Relaxed structures: Pnma YCuS2(100) on P63mc ZnS(10-10)

2 cells of YCuS2(100) on 1 of ZnS(10-10), with [010] along [1-210]; the film is strained by −0.3% and −3.4% in the plane and +1.8% along its normal. The learned potential PET-MAD placed the film on the substrate, for up to three pairs of terminations. DFT then relaxed up to 6 Å on each side of the interface, with the rest of the substrate held and the rest of the film rigid, and the same atoms of each slab alone.

The strained slab of Pnma YCuS2(100) alone (12 Cu, 24 S and 12 Y atoms), relaxed in r2SCAN+rVV10:
48
Lattice="3.7959 0 0 0 12.425 0 0 0 33.6" pbc="T T F"
S 1.948 4.252 7.205
S 1.948 10.464 7.205
Y 0.05 5.625 8.285
Y 0.05 11.837 8.285
Cu 1.948 3.436 9.333
Cu 1.948 9.649 9.333
S 1.948 1.113 9.428
S 1.948 7.326 9.428
Cu 0.049 1.899 10.603
S 0.05 4.23 10.569
Cu 0.049 8.112 10.603
S 0.05 10.442 10.569
Y 1.947 5.809 11.81
Y 1.947 12.021 11.81
S 0.049 1.159 12.758
S 0.049 7.371 12.758
S 1.95 4.266 14.016
S 1.95 10.479 14.016
Y 0.053 2.692 14.972
Y 0.053 8.905 14.972
Cu 1.95 5.096 16.14
Cu 1.95 11.309 16.14
S 1.952 1.216 16.297
S 1.952 7.429 16.297
S 0.05 4.275 17.297
S 0.05 10.488 17.297
Cu 0.054 0.4 17.455
Cu 0.054 6.612 17.455
Y 1.949 2.8 18.624
Y 1.949 9.012 18.624
S 0.051 1.222 19.581
S 0.051 7.434 19.581
S 1.946 4.326 20.839
S 1.946 10.539 20.839
Y 0.048 5.893 21.785
Y 0.048 12.106 21.785
S 1.947 1.24 23.038
Cu 1.946 3.564 22.99
S 1.947 7.453 23.038
Cu 1.946 9.776 22.99
S 0.05 4.369 24.145
S 0.05 10.582 24.145
Cu 0.054 2.039 24.292
Cu 0.054 8.251 24.292
Y 1.946 6.052 25.315
Y 1.946 12.265 25.315
S 0.049 1.208 26.407
S 0.049 7.42 26.407
